Relaxed surfaces of V4CP2 (P-62m)

Miller indices refer to the conventional cell with roughly a = 9.5 Å, c = 3.1 Å. A slab's termination, or an adsorbate's site, needn't be the most stable one. Unless it was free, the lattice is the bulk crystal's, which may come from another functional.

A (11-20) slab (9 C, 18 P and 36 V atoms), relaxed in r2SCAN with the first 21 atoms held:
63
Lattice="3.1504 0 0 0 16.4336 0 0 0 27.6247" pbc="T T F"
P 0 5.896 12.024
P 0 10.538 12.024
V 1.575 1.707 12.127
V 1.575 14.727 12.127
V 0 8.217 12.448
P 0 0 12.748
V 0 3.833 13.215
V 0 12.601 13.215
V 1.575 6.211 13.813
C 1.575 8.217 13.819
V 1.575 10.223 13.813
C 1.575 2.715 13.86
C 1.575 13.718 13.86
V 0 1.528 14.546
V 0 14.906 14.546
V 0 8.217 15.11
P 1.575 0 15.428
P 0 5.478 15.428
P 0 10.956 15.428
V 1.575 3.712 15.601
V 1.575 12.721 15.601
P 0 2.294 7.264
P 0 14.14 7.264
V 1.575 6.507 7.526
V 1.575 9.926 7.526
P 0 8.217 7.731
V 0 0 7.775
V 0 4.191 8.643
V 0 12.243 8.643
C 1.575 0 9.007
V 1.575 1.975 9.082
C 1.575 5.422 9.094
C 1.575 11.011 9.094
V 1.575 14.458 9.082
V 0 6.658 9.784
V 0 9.775 9.784
V 0 0 10.362
P 1.575 8.217 10.636
P 0 2.715 10.694
P 0 13.718 10.694
V 1.575 4.494 10.87
V 1.575 11.94 10.87
P 0 2.342 16.776
P 0 14.092 16.776
V 1.575 6.574 16.854
V 1.575 9.859 16.854
V 0 0 17.188
P 0 8.217 17.572
V 0 4.451 17.901
V 0 11.983 17.901
C 1.575 0 18.599
V 1.575 2.077 18.565
C 1.575 5.603 18.615
C 1.575 10.83 18.615
V 1.575 14.356 18.565
V 0 6.734 19.352
V 0 9.699 19.352
V 0 0 19.81
V 1.575 4.146 19.932
V 1.575 12.287 19.932
P 0 2.319 20.386
P 0 14.114 20.386
P 1.575 8.217 20.459

A (10-10) slab (6 C, 12 P and 24 V atoms), relaxed in r2SCAN with the first 17 atoms held:
42
Lattice="3.1504 0 0 0 9.488 0 0 0 29.4656" pbc="T T F"
V 0 6.957 11.664
V 1.575 4.571 11.784
P 0 0 12.758
C 1.575 6.312 12.782
P 0 3.404 13.176
V 1.575 1.615 13.491
V 1.575 8.045 13.79
V 0 5.626 13.969
V 0 0.318 15.497
C 1.575 1.609 15.497
V 0 2.98 15.497
P 1.575 4.744 15.497
P 0 7.424 15.497
V 0 5.626 17.025
V 1.575 8.045 17.203
V 1.575 1.615 17.503
P 0 3.404 17.818
P 1.575 0.018 6.966
P 0 2.838 7.293
C 1.575 6.352 7.275
V 0 7.746 7.352
V 0 5.121 7.595
V 0 0.937 8.635
V 1.575 3.316 9.063
V 1.575 6.415 9.367
P 0 8.209 9.573
C 1.575 1.521 9.899
P 0 4.779 10.067
V 1.575 9.327 10.976
V 0 2.173 11.071
C 1.575 6.332 18.196
P 0 9.47 18.302
V 1.575 4.6 19.164
V 0 6.977 19.449
V 0 2.179 19.857
V 1.575 9.287 20.067
C 1.575 1.539 21.013
P 0 4.776 21.001
V 1.575 6.525 21.369
P 0 8.261 21.73
V 1.575 3.308 21.805
V 0 1.09 22.12

A (11-21) slab (12 C, 24 P and 48 V atoms), relaxed in r2SCAN with the first 33 atoms held:
84
Lattice="9.9973 0 0 -3.5095 9.3611 0 0 0 25.3235" pbc="T T F"
V 4.653 4.031 10.899
V 2.141 5.772 10.899
V 6.444 6.302 10.873
V 3.639 8.246 10.873
V 6.373 9.196 11.211
P 7.481 1.177 11.387
P -1.524 7.418 11.387
V 2.646 0.296 11.805
C 0.994 1.434 11.809
V -0.651 2.582 11.805
C 6.45 4.54 11.832
C 1.987 7.633 11.832
P 4.25 2.058 12.128
P 0.435 4.702 12.128
V 2.141 3.089 12.363
P 5.243 7.565 12.529
P 3.475 5.013 12.699
V 5.38 0.067 12.787
V 6.444 2.781 12.795
V -1.826 5.061 12.787
V 0.341 7.01 12.795
V 8.141 0.317 13.497
V 5.646 5.463 13.523
V 3.134 7.204 13.523
V -2.561 7.734 13.497
V 0.878 1.267 13.835
P 8.473 2.609 14.011
P -0.531 8.85 14.011
V 3.639 1.729 14.43
C 1.987 2.867 14.434
V 0.341 4.014 14.43
C 7.443 5.973 14.456
C 2.98 9.066 14.456
P 3.24 4.674 7.22
V 5.293 4.924 8.39
V 2.752 6.685 8.39
V 3.757 2.728 8.456
V 1.236 4.475 8.456
P 7.317 6.059 8.621
P 3.105 8.978 8.621
V 5.407 7.802 8.884
C 0.049 0.07 9.088
C 5.54 3.109 9.128
C 0.967 6.279 9.128
P 3.277 0.577 9.286
V 8.417 1.082 9.313
P -0.61 3.271 9.286
V -1.941 8.261 9.313
V 1.14 1.644 9.772
P 4.241 6.119 10.027
V 5.45 1.355 10.12
P 2.457 3.546 10.07
V 7.182 3.71 10.112
V -0.644 5.579 10.12
V 0.953 8.028 10.112
P 5.251 3.478 14.761
P 1.414 6.138 14.761
V 3.126 4.51 14.949
P 6.202 8.949 15.168
V 6.448 1.5 15.33
P 4.451 6.422 15.303
V -0.859 6.564 15.33
V 7.479 4.204 15.472
V 1.311 8.478 15.472
V 9.14 1.654 16.022
V -1.66 9.138 16.022
V 6.585 6.856 16.175
V 4.108 8.573 16.175
V 1.856 2.678 16.423
V 4.667 3.14 16.976
V 1.302 5.472 16.976
P 3.527 1.023 17.072
C 7.608 1.047 17.051
P -0.281 3.662 17.072
C 2.928 4.225 17.08
C -1.691 7.491 17.051
V 4.048 5.841 17.405
V 5.79 0.651 17.57
V 7.443 2.903 17.623
P 6.25 4.884 17.614
V -1.423 5.65 17.57
P 2.379 7.567 17.614
V 0.105 7.989 17.623
P 5.302 7.649 18.178

A (21-31) slab (15 C, 30 P and 60 V atoms), relaxed in r2SCAN with the first 39 atoms held:
105
Lattice="9.9973 0 0 -2.5168 11.108 0 0 0 25.6558" pbc="T T F"
V 6.444 4.895 10.88
C 5.496 0.287 11.01
V 5.646 7.674 10.954
V 5.38 2.256 11.514
P 8.752 0.384 11.703
C 7.443 8.389 11.741
P 1.428 8.616 11.99
V 8.141 2.667 12.145
P 8.473 5.016 12.103
V 1.334 11.016 12.093
V 0.878 3.67 12.249
V 0.341 6.479 12.178
C 1.987 5.366 12.452
V -0.833 9.121 12.546
P 4.467 9.054 12.472
V 0.949 0.778 12.604
P 5.243 6.047 12.615
V 3.134 7.104 12.6
V 3.639 4.259 12.718
V 6.643 0.269 12.755
P 2.978 1.984 12.84
V 7.437 6.906 13.092
C 6.489 2.298 13.222
V 6.638 9.685 13.166
V 6.373 4.268 13.726
P -0.252 2.396 13.915
C -1.562 10.401 13.952
P 2.42 10.628 14.202
V 4.844 1.92 14.304
P -0.531 7.028 14.315
V -0.864 4.679 14.357
V 1.334 8.491 14.39
V 1.871 5.682 14.461
C 2.98 7.378 14.664
P 5.46 11.066 14.683
V 2.676 0.025 14.757
V 1.942 2.79 14.816
P 6.235 8.059 14.827
V 4.126 9.116 14.811
P 4.3 7.566 7.168
P -0.671 4.595 7.456
P 6.623 0.887 7.58
V 8.4 2.452 7.937
P 2.49 5.111 7.874
V 3.736 9.711 7.878
C 0.056 1.436 7.955
P 3.266 2.031 8.074
P -1.642 9.281 8.059
V 6.442 10.881 8.08
V -1.212 6.884 8.158
V 6.376 7.91 8.232
V 1.12 3.153 8.252
V 1.603 0.379 8.408
V 2.258 7.456 8.421
V 7.198 4.892 8.461
C 1.983 9.453 8.694
V 5.47 2.766 8.763
V 4.641 5.754 8.777
V 4.423 0.296 9.286
C 6.437 6.423 9.511
P 5.248 9.468 9.554
P 0.474 6.627 9.708
V 0.358 9.006 9.749
V 7.184 0.614 9.951
P 7.474 2.95 9.966
V -0.668 4.477 9.96
V -0.125 1.719 10.076
C 1.022 3.39 10.236
P 4.235 4.038 10.324
V 2.143 5.106 10.345
P 3.471 7.043 10.264
V 7.419 9.889 10.354
V 2.659 2.247 10.49
V 8.183 6.954 10.454
V 3.143 9.385 10.569
P -0.517 11.045 10.64
V 4.641 6.279 14.895
V 7.618 2.26 15.03
P 3.999 3.995 15.019
V 0.119 0.548 15.42
C 7.464 4.283 15.423
V -1.537 8.901 15.368
C 1.886 1.296 16.141
V 7.164 6.245 16.123
P 0.787 4.408 16.178
V 5.771 4.003 16.429
V 0.145 6.57 16.469
V 2.317 10.455 16.526
P 5.909 1.53 16.639
V 3.643 2.085 16.73
V 2.935 7.633 16.651
C 3.947 9.324 16.934
V 5.072 10.975 16.892
V 8.651 4.274 16.986
V 2.991 4.688 17.008
V 5.674 8.327 17.004
P 0.788 8.705 17.103
V -0.408 10.701 17.093
P 8.823 1.908 17.32
P 4.913 6.145 17.341
V 1.134 2.561 17.419
P 7.28 10.063 17.351
C 8.543 6.163 17.537
V -1.485 8.081 17.746
C 2.784 3.146 18.087

A (21-30) slab (12 C, 24 P and 48 V atoms), relaxed in r2SCAN with the first 36 atoms held:
84
Lattice="3.1504 0 0 0 25.1028 0 0 0 28.3557" pbc="T T F"
C 1.575 9.558 11.732
P 1.575 17.931 11.759
V 1.575 24.596 11.945
V 0 5.139 11.967
V 1.575 7.587 12.104
P 0 1.287 12.233
V 1.575 14.318 12.63
P 0 20.463 12.636
C 1.575 4.163 12.812
P 0 12.551 12.794
V 0 9.802 12.999
V 0 22.714 13.416
P 0 15.905 13.513
V 0 18.264 13.491
V 0 3.127 13.709
P 0 7.172 13.829
C 1.575 23.933 13.838
V 0 0.126 14.287
V 1.575 5.471 14.332
V 1.575 11.81 14.406
V 1.575 20.491 14.452
C 1.575 18.523 14.837
P 1.575 1.793 14.864
V 1.575 8.459 15.051
V 0 14.104 15.073
V 1.575 16.552 15.21
P 0 10.252 15.338
P 0 4.325 15.742
V 1.575 23.283 15.736
C 1.575 13.128 15.918
P 0 21.517 15.9
V 0 18.767 16.105
V 0 6.576 16.521
V 0 2.127 16.597
P 0 24.87 16.619
V 0 12.092 16.815
P 0 23.071 7.305
V 0 0.279 7.385
V 1.575 19.012 8.339
V 1.575 2.467 8.392
C 1.575 0.553 8.551
P 0 17.38 8.871
V 1.575 15.666 8.977
V 0 21.489 9.016
V 1.575 23.737 9.042
P 0 11.506 9.518
P 0 3.575 9.639
C 1.575 20.358 9.686
V 0 0.834 9.886
V 1.575 5.321 9.945
P 0 7.063 10.238
V 0 9.402 10.497
V 0 13.611 10.512
V 0 19.281 10.595
C 1.575 14.911 10.722
P 0 23.32 10.753
V 0 16.249 11.174
V 1.575 2.826 11.339
V 1.575 21.61 11.25
V 1.575 11.519 11.381
P 0 16.198 16.896
C 1.575 7.858 16.952
V 1.575 14.487 17.346
V 0 9.166 17.386
V 1.575 20.725 17.498
V 1.575 4.388 17.56
C 1.575 2.375 17.984
V 1.575 17.491 18.119
V 0 22.99 18.116
P 1.575 10.754 18.189
V 1.575 0.34 18.331
V 1.575 6.719 18.533
P 0 19.262 18.505
P 0 13.421 18.818
C 1.575 22.009 19.046
V 0 2.606 19.176
P 0 4.993 19.283
V 0 15.697 19.336
V 0 21.026 19.985
C 1.575 16.759 20.081
V 1.575 23.657 20.089
P 0 0.431 20.165
V 0 18.076 20.447
P 1.575 19.752 21.328

A (20-21) slab (15 C, 30 P and 60 V atoms), relaxed in r2SCAN with the first 35 atoms held:
105
Lattice="9.488 0 0 4.744 10.3545 0 0 0 27.3844" pbc="T T F"
V 6.187 8.064 11.404
C 7.92 2.638 11.594
P 4.744 9.842 12.026
V 8.606 4.538 12.122
V 9.661 1.847 12.201
P 10.828 9.51 12.28
C 3.135 6.71 12.442
P 9.488 6.71 12.442
P 10.828 3.909 12.604
V 4.917 1.218 12.683
V 8.606 8.881 12.762
P 4.744 3.578 12.859
C 3.176 0.427 13.29
V 7.275 2.709 13.525
V 6.187 5.355 13.481
V 3.129 5.118 13.663
V 4.426 7.668 13.692
P 6.808 7.668 13.692
V 11.252 7.668 13.692
V 12.617 10.218 13.722
V 2.531 2.272 13.86
V 6.187 9.981 13.904
C 7.92 4.555 14.094
P 9.488 1.404 14.526
V 8.606 6.455 14.622
V 9.661 3.764 14.701
P 6.084 1.072 14.78
P 9.488 8.627 14.942
C 12.623 8.627 14.942
P 10.828 5.826 15.104
V 4.917 3.135 15.183
V 3.862 0.443 15.262
P 4.744 5.495 15.359
C 3.176 2.344 15.79
V 6.187 7.272 15.981
P 10.135 3.805 6.691
P 10.919 5.806 7.144
P 9.499 10.035 7.808
V 8.619 5.21 7.917
V 9.656 7.693 7.855
C 7.854 7.027 8.244
P 6.746 3.848 8.409
V 6.171 1.502 8.636
V 3.218 1.298 8.806
V 11.296 3.953 8.753
V 3.121 6.399 8.806
V 12.013 9.34 8.794
V 7.326 8.854 8.918
C 7.966 0.813 9.011
V 6.205 6.163 8.986
V 4.482 3.679 9.058
P 4.813 8.107 9.113
V 8.528 2.65 9.649
V 0.107 0.017 9.754
P 10.848 7.559 9.801
P 9.491 4.785 9.928
P 1.306 2.013 9.955
C 3.14 4.841 9.979
V 9.706 9.627 10.208
V 8.61 7.001 10.304
P 4.759 1.633 10.439
C 7.917 8.892 10.815
V 7.268 0.804 11.036
V 6.18 3.446 10.965
V 3.09 3.203 11.19
P 6.805 5.763 11.183
V 11.254 5.757 11.224
V 12.644 8.304 11.163
V 2.539 0.409 11.312
V 4.427 5.699 11.262
V 7.262 4.587 16.035
V 4.42 9.635 16.134
V 7.834 1.776 16.185
V 12.641 7.027 16.214
P 6.798 9.583 16.199
V 11.253 9.582 16.161
V 2.516 4.177 16.338
V 1.445 1.548 16.392
C 7.912 6.441 16.579
P 9.473 3.319 16.987
V 8.604 8.336 17.073
V 9.707 5.694 17.164
C 7.875 0.15 17.431
P 6.038 2.974 17.387
P 4.747 0.209 17.461
P 10.84 7.773 17.55
V 4.854 4.973 17.64
V 3.789 2.328 17.722
P 4.802 7.245 18.264
V 9.238 1.243 18.415
C 3.216 4.168 18.353
V 6.215 9.175 18.4
V 7.312 6.508 18.477
V 7.904 3.658 18.648
V 11.999 6.001 18.577
V 12.571 8.905 18.587
V 6.596 1.074 18.669
V 10.937 3.48 18.759
P 2.042 1.134 18.97
C 7.861 8.311 19.16
V 8.604 10.081 19.439
V 9.687 7.641 19.5
C 7.977 2.056 19.583
P 9.529 5.32 19.57
P 10.815 9.591 20.153

A (22-41) slab (18 C, 36 P and 72 V atoms), relaxed in r2SCAN with the first 49 atoms held:
126
Lattice="11.3895 0 0 -0.4663 11.38 0 0 0 27.261" pbc="T T F"
P 5.228 1.492 11.316
P 1.276 5.285 11.316
V 9.08 3.129 11.443
V 2.754 9.2 11.443
V 3.011 0.673 11.521
V 0.549 3.036 11.521
P 9.585 9.986 12.263
V 7.302 1.102 12.401
P 9.83 6.89 12.386
V 0.802 7.341 12.401
P 6.482 10.104 12.386
V 10.188 0.955 12.506
V 0.537 10.219 12.506
V 7.979 8.313 12.725
C 10.489 2.982 12.906
V 7.987 5.424 12.868
C 6.537 6.81 12.873
V 5.092 8.202 12.868
C 2.551 10.602 12.906
P 2.393 2.493 12.965
V 5.128 5.342 12.957
P 6.971 3.307 13.211
P 3.019 7.101 13.211
V 10.823 4.944 13.338
V 4.497 11.016 13.338
V 4.754 2.489 13.416
V 2.292 4.852 13.416
P 0.405 0.422 14.158
P 8.691 0.54 14.281
V 9.044 2.918 14.296
P 0.184 8.706 14.281
V 2.545 9.156 14.296
V 2.746 0.655 14.401
V 0.542 2.771 14.401
V 9.722 10.128 14.62
C 4.76 1.038 14.801
C 0.842 4.798 14.801
V 9.729 7.24 14.763
C 8.28 8.626 14.768
V 6.835 10.018 14.763
P 4.136 4.308 14.86
V 6.871 7.158 14.852
P 8.714 5.123 15.106
P 4.762 8.916 15.106
V 6.706 1.452 15.233
V 1.176 6.76 15.233
V 6.497 4.304 15.311
V 4.035 6.668 15.311
P 2.148 2.238 16.053
P 8.26 8.605 7.265
V 10.493 8.436 8.012
V 7.999 10.83 8.012
P 6.19 6.449 8.288
P 6.269 3.131 8.532
P 2.872 6.392 8.532
V 8.541 6.772 8.823
V 6.416 8.811 8.823
C 3.095 3.224 8.977
V 4.54 4.73 8.982
C 10.551 6.862 9.085
P 9.948 10.364 9.056
C 6.424 10.823 9.085
V 4.417 1.87 9.228
V 1.688 4.49 9.228
P 11.006 3.297 9.266
P 2.844 11.132 9.266
V 1.733 1.805 9.396
V 10.237 1.177 9.701
V 7.191 1.348 9.696
V 1.052 7.24 9.696
V 0.757 10.277 9.701
P 8.105 5.04 10.396
P 7.87 8.199 10.401
P 4.704 8.304 10.396
V 10.435 5.497 10.493
V 5.065 10.652 10.493
V 10.221 8.417 10.622
V 7.992 10.557 10.622
V 6.251 6.512 10.777
C 4.832 5.034 10.947
C 8.76 1.197 10.994
V 6.257 3.617 10.968
V 3.358 6.4 10.968
C 0.837 8.802 10.994
P 0.638 0.665 11.11
V 3.41 3.552 11.071
P 10.425 2.356 16.143
P 1.927 10.513 16.143
V 10.771 4.798 16.24
V 4.353 10.958 16.24
V 4.465 2.434 16.356
V 2.249 4.561 16.356
V 0.518 0.54 16.476
V 9.033 0.46 16.681
C 6.459 2.831 16.655
C 2.564 6.569 16.655
V 8.555 8.913 16.719
V 0.09 9.044 16.681
C 9.985 10.402 16.687
P 5.825 6.068 16.805
V 8.442 3.35 16.977
V 3.002 8.573 16.977
V 8.1 6.099 17.137
V 5.763 8.342 17.137
P 10.217 7.077 17.235
P 6.652 10.499 17.235
V 6.679 1.343 17.941
V 1.069 6.729 17.941
V 6.203 4.17 18.06
V 3.912 6.369 18.06
P 4.24 0.985 18.342
V 2.165 2.255 18.292
P 0.811 4.277 18.342
V 10.716 2.317 18.408
P 3.852 4.013 18.391
V 1.876 10.802 18.408
C 0.808 0.842 18.586
C 8.065 4.759 18.583
V 10.015 5.05 18.607
C 4.424 8.253 18.583
V 4.636 10.213 18.607
V 10.411 10.847 18.628
P 8.974 0.736 19.137
P 0.368 8.997 19.137
V 8.306 2.977 19.295
V 2.634 8.42 19.295

A (10-11) slab (12 C, 24 P and 48 V atoms), relaxed in r2SCAN with the first 34 atoms held:
84
Lattice="9.488 0 0 4.744 8.8 0 0 0 27.143" pbc="T T F"
P 4.744 5.941 11.43
V 6.187 1.226 11.551
P 10.828 5.551 11.58
V 3.129 0.947 11.658
C 7.92 0.284 11.912
V 8.606 4.81 11.863
V 4.917 8.153 12.269
V 4.426 3.383 12.41
P 6.808 3.383 12.41
V 11.252 3.383 12.41
V 9.661 7.414 12.552
C 7.92 6.483 12.909
V 8.606 1.957 12.957
P 1.34 1.216 13.241
V 12.617 5.82 13.163
V 6.187 5.541 13.27
P 4.744 0.826 13.391
V 12.019 8.605 13.783
C 3.135 3.947 13.881
P 9.488 3.947 13.881
V 7.275 8.09 13.98
P 4.744 7.069 14.371
V 6.187 2.354 14.492
P 10.828 6.678 14.521
V 3.129 2.075 14.599
V 8.606 5.938 14.805
C 7.92 1.412 14.853
V 9.661 0.481 15.21
V 4.426 4.511 15.352
P 6.808 4.511 15.352
V 11.252 4.511 15.352
V 9.661 8.541 15.494
V 8.606 3.084 15.899
C 7.92 7.61 15.851
V 3.107 3.439 7.599
C 3.194 1.639 8.135
P 10.637 4.424 8.329
P 4.718 4.878 8.346
V 12.119 6.265 8.306
V 6.31 0.003 8.807
V 7.885 8.704 8.823
C 12.78 8.032 8.918
V 8.567 3.827 9.149
P 6.82 2.277 9.252
V 4.855 7.027 9.426
V 1.802 2.319 9.533
V 4.471 2.384 9.517
V 9.748 6.251 9.648
C 7.894 5.468 9.906
V 8.573 0.826 10.08
P 1.327 0.099 10.203
V 3.1 4.715 10.191
V 6.207 4.422 10.318
P 9.471 8.486 10.439
P 9.486 2.808 10.903
V 12.025 7.473 10.851
C 3.122 2.829 10.966
V 7.267 6.979 11.05
V 12.586 6.949 16.081
P 1.326 2.334 16.154
P 4.755 2.015 16.299
V 6.15 6.687 16.266
V 7.298 0.904 16.716
C 3.122 5.056 16.777
P 9.475 5.075 16.835
V 2.57 0.427 16.881
V 6.193 3.491 17.519
P 4.453 8.197 17.516
V 3.08 3.178 17.561
P 10.888 7.796 17.595
V 8.619 7.076 17.689
C 7.895 2.444 17.838
V 4.533 5.749 18.001
V 9.751 1.627 18.064
V 11.224 5.539 18.157
V 4.933 0.89 18.264
V 8.591 4.108 18.644
P 6.827 5.639 18.557
V 6.343 7.961 18.809
C 8.105 8.704 18.796
P 4.654 2.991 19.367
P 10.773 3.39 19.351
V 2.703 1.602 19.507
P 10.086 5.263 20.201
